Relaxed structures: P-421m BaS3(001) on C2/c SrSiO3(10-1)

2 cells of BaS3(001) on 1 of SrSiO3(10-1), with [010] along [010]; the film is strained by +3.6% and −4.7% in the plane and +1.1% along its normal. The learned potential PET-MAD placed the film on the substrate, for up to three pairs of terminations. DFT then relaxed up to 6 Å on each side of the interface, with the rest of the substrate held and the rest of the film rigid, and the same atoms of each slab alone.

The interface (20 Ba, 72 O, 60 S, 24 Si and 24 Sr atoms), relaxed in r2SCAN+rVV10:
200
Lattice="7.1194 0 0 0 13.0894 0 0 0 53.76" pbc="T T F"
O 2.652 4.014 6.839
O 0.899 10.55 6.838
Sr 1.597 2.084 7.829
Sr 1.968 8.631 7.829
Si 3.199 4.836 8.055
Si 0.361 11.38 8.054
O 4.858 4.779 8.278
O 5.822 11.328 8.282
O 2.848 6.376 8.388
O 0.72 12.918 8.383
O 6.605 2.725 8.521
O 4.081 9.27 8.515
Si 5.866 3.917 9.263
Si 4.815 10.461 9.262
Sr 5.453 0.608 9.401
O 2.6 3.989 9.414
Sr 5.224 7.15 9.4
O 0.963 10.532 9.411
O 2.925 1.468 10.012
O 0.639 8.012 10.009
O 6.627 5.027 10.131
O 4.05 11.567 10.132
O 4.903 3.101 10.371
O 5.778 9.644 10.368
Si 3.258 2.953 10.525
Si 0.304 9.496 10.523
Sr 1.66 5.887 10.831
Sr 1.899 12.432 10.831
O 6.477 0.153 11.49
O 4.201 6.697 11.49
O 2.894 3.55 11.954
O 0.666 10.095 11.952
Sr 5.401 4.478 12.54
Sr 5.278 11.023 12.54
Si 6.816 0.875 12.866
Si 3.863 7.42 12.866
O 1.352 0.754 13.05
O 2.208 7.298 13.05
O 6.443 2.378 13.244
O 0.46 5.364 13.206
O 4.236 8.922 13.244
O 3.1 11.909 13.206
Sr 1.78 3.199 14.085
Si 1.192 6.471 14.085
O 4.501 6.471 14.085
Sr 1.78 9.743 14.085
Si 2.368 13.016 14.085
O 6.178 13.016 14.085
O 4.236 4.02 14.925
O 6.443 10.565 14.925
O 3.1 1.034 14.963
O 0.46 7.578 14.963
O 2.208 5.644 15.119
O 1.352 12.189 15.119
Si 3.863 5.522 15.303
Si 6.816 12.067 15.303
Sr 5.278 1.92 15.629
Sr 5.401 8.464 15.629
O 0.657 2.791 16.244
O 2.903 9.335 16.244
O 4.216 6.254 16.677
O 6.463 12.799 16.677
Sr 1.841 0.581 17.291
Sr 1.718 7.125 17.291
Si 0.303 3.523 17.617
Si 3.256 10.068 17.617
O 5.767 3.401 17.801
O 4.912 9.946 17.801
O 4.02 1.466 17.957
O 0.676 5.025 17.995
O 6.659 8.011 17.957
O 2.884 11.57 17.995
O 0.942 2.574 18.836
Si 4.751 2.574 18.836
Sr 5.34 5.846 18.836
O 2.618 9.118 18.836
Si 5.928 9.118 18.836
Sr 5.34 12.391 18.836
O 0.676 0.122 19.676
O 4.02 3.681 19.714
O 2.884 6.667 19.676
O 6.659 10.226 19.714
O 5.767 1.747 19.87
O 4.912 8.291 19.87
Si 0.303 1.625 20.055
Si 3.256 8.169 20.055
Sr 1.831 4.57 20.398
Sr 1.728 11.112 20.383
O 6.453 5.449 20.996
O 4.238 12.003 20.983
O 0.662 2.343 21.433
O 2.896 8.887 21.431
Sr 5.221 3.232 22.037
Sr 5.449 9.776 22.032
Si 6.791 6.174 22.377
Si 3.881 12.719 22.361
O 2.234 12.577 22.539
O 1.322 6.04 22.581
O 3.033 4.088 22.734
O 0.535 10.617 22.696
O 4.224 1.127 22.78
O 6.437 7.674 22.769
Sr 1.709 1.935 23.615
Si 2.291 5.176 23.631
O 6.098 5.249 23.583
Sr 1.829 8.486 23.599
Si 1.247 11.73 23.585
O 4.562 11.777 23.564
O 6.298 2.779 24.305
O 4.277 9.31 24.276
O 0.492 12.843 24.421
O 3.013 6.265 24.537
O 1.235 4.346 24.611
O 2.289 10.95 24.617
Si 6.7 4.247 24.785
Si 3.935 10.791 24.764
Sr 5.498 0.576 25.078
Sr 5.155 7.155 25.108
S 6.982 9.367 25.844
S 3.648 2.664 26.061
O 6.341 4.965 26.17
O 4.332 11.491 26.15
S 0.583 1.856 26.872
S 2.873 8.495 27.027
Ba 1.833 5.292 27.247
S 0.848 8.309 27.346
Ba 1.831 11.919 27.294
S 2.465 1.996 27.673
Ba 5.53 3.567 28.43
Ba 5.299 10.118 28.394
S 5.225 0.337 28.98
S 5.318 6.898 28.97
S 6.941 5.895 29.818
S 6.853 12.385 29.77
S 3.199 4.863 30.268
S 4.298 8.033 30.338
S 3.153 11.411 30.3
S 4.285 1.522 30.361
S 0.704 2.507 30.431
S 0.687 9.09 30.516
S 1.975 3.716 31.515
S 1.959 10.278 31.599
Ba 5.577 3.712 32.333
Ba 5.577 10.257 32.333
Ba 2.013 0.445 32.367
Ba 2.013 6.989 32.367
S 5.574 0.445 33.238
S 5.574 6.99 33.238
S 4.305 1.653 34.346
S 6.844 5.784 34.347
S 4.305 8.197 34.346
S 6.844 12.329 34.347
S 0.746 2.508 34.559
S 3.286 4.926 34.556
S 0.746 9.053 34.559
S 3.286 11.471 34.556
S 2.014 3.721 35.668
S 2.014 10.265 35.668
Ba 5.577 3.712 36.541
Ba 5.577 10.257 36.541
Ba 2.013 0.445 36.574
Ba 2.013 6.989 36.574
S 5.574 0.445 37.446
S 5.574 6.99 37.446
S 4.305 1.653 38.554
S 6.844 5.784 38.555
S 4.305 8.197 38.554
S 6.844 12.329 38.555
S 0.746 2.508 38.766
S 3.286 4.926 38.764
S 0.746 9.053 38.766
S 3.286 11.471 38.764
S 2.014 3.721 39.875
S 2.014 10.265 39.875
Ba 5.577 3.712 40.749
Ba 5.577 10.257 40.749
Ba 2.013 0.445 40.782
Ba 2.013 6.989 40.782
S 5.571 0.447 41.635
S 5.571 6.992 41.635
S 4.283 1.635 42.747
S 6.856 5.799 42.746
S 4.283 8.18 42.747
S 6.856 12.343 42.746
S 0.719 2.535 43.02
S 3.305 4.897 43.021
S 0.719 9.08 43.02
S 3.305 11.442 43.021
S 2.006 3.724 44.121
S 2.006 10.268 44.121
Ba 2.003 0.445 44.986
Ba 5.569 3.715 45.01
Ba 2.003 6.99 44.986
Ba 5.569 10.259 45.01
S 5.568 0.442 45.696
S 5.568 6.986 45.696
S 4.264 1.547 46.863
S 6.872 5.881 46.868
S 4.264 8.092 46.863
S 6.872 12.426 46.868

The strained slab of P-421m BaS3(001) alone (20 Ba and 60 S atoms), relaxed in r2SCAN+rVV10:
80
Lattice="7.1194 0 0 0 13.0894 0 0 0 34.56" pbc="T T F"
S 0.686 2.617 7.001
S 3.292 4.839 7.004
S 0.686 9.162 7.001
S 3.292 11.383 7.005
S 1.989 3.728 8.182
S 1.987 10.272 8.182
Ba 1.989 0.456 8.817
Ba 1.99 7.001 8.817
Ba 5.552 3.729 8.85
Ba 5.552 10.274 8.851
S 5.553 0.454 9.718
S 5.553 6.999 9.718
S 4.261 1.641 10.817
S 6.842 5.812 10.821
S 4.261 8.185 10.818
S 6.841 12.357 10.822
S 0.709 2.537 11.116
S 3.272 4.915 11.117
S 0.709 9.082 11.116
S 3.272 11.46 11.117
S 1.991 3.726 12.237
S 1.991 10.27 12.237
Ba 1.987 0.453 13.092
Ba 5.552 3.721 13.059
Ba 1.987 6.998 13.092
Ba 5.552 10.265 13.059
S 5.548 0.454 13.964
S 5.548 6.999 13.964
S 4.28 1.661 15.072
S 6.818 5.793 15.073
S 4.28 8.206 15.072
S 6.818 12.338 15.073
S 0.72 2.517 15.284
S 3.26 4.935 15.282
S 0.72 9.062 15.284
S 3.26 11.48 15.282
S 1.989 3.729 16.394
S 1.989 10.274 16.394
Ba 1.987 0.453 17.3
Ba 5.552 3.721 17.267
Ba 1.987 6.998 17.3
Ba 5.552 10.265 17.267
S 5.548 0.454 18.172
S 5.548 6.999 18.172
S 4.28 1.661 19.28
S 6.818 5.793 19.281
S 4.28 8.206 19.28
S 6.818 12.338 19.281
S 0.72 2.517 19.492
S 3.26 4.935 19.49
S 0.72 9.062 19.492
S 3.26 11.48 19.49
S 1.989 3.729 20.601
S 1.989 10.274 20.601
Ba 1.987 0.453 21.508
Ba 5.552 3.721 21.475
Ba 1.987 6.998 21.508
Ba 5.552 10.265 21.475
S 5.546 0.456 22.361
S 5.546 7.001 22.361
S 4.258 1.644 23.473
S 6.831 5.807 23.472
S 4.258 8.188 23.473
S 6.831 12.352 23.472
S 0.694 2.544 23.746
S 3.279 4.906 23.747
S 0.694 9.089 23.746
S 3.279 11.45 23.747
S 1.981 3.733 24.847
S 1.981 10.277 24.847
Ba 1.978 0.454 25.712
Ba 5.544 3.724 25.736
Ba 1.978 6.999 25.712
Ba 5.544 10.268 25.736
S 5.543 0.45 26.422
S 5.543 6.995 26.422
S 4.238 1.556 27.589
S 6.847 5.89 27.594
S 4.238 8.101 27.589
S 6.847 12.434 27.594
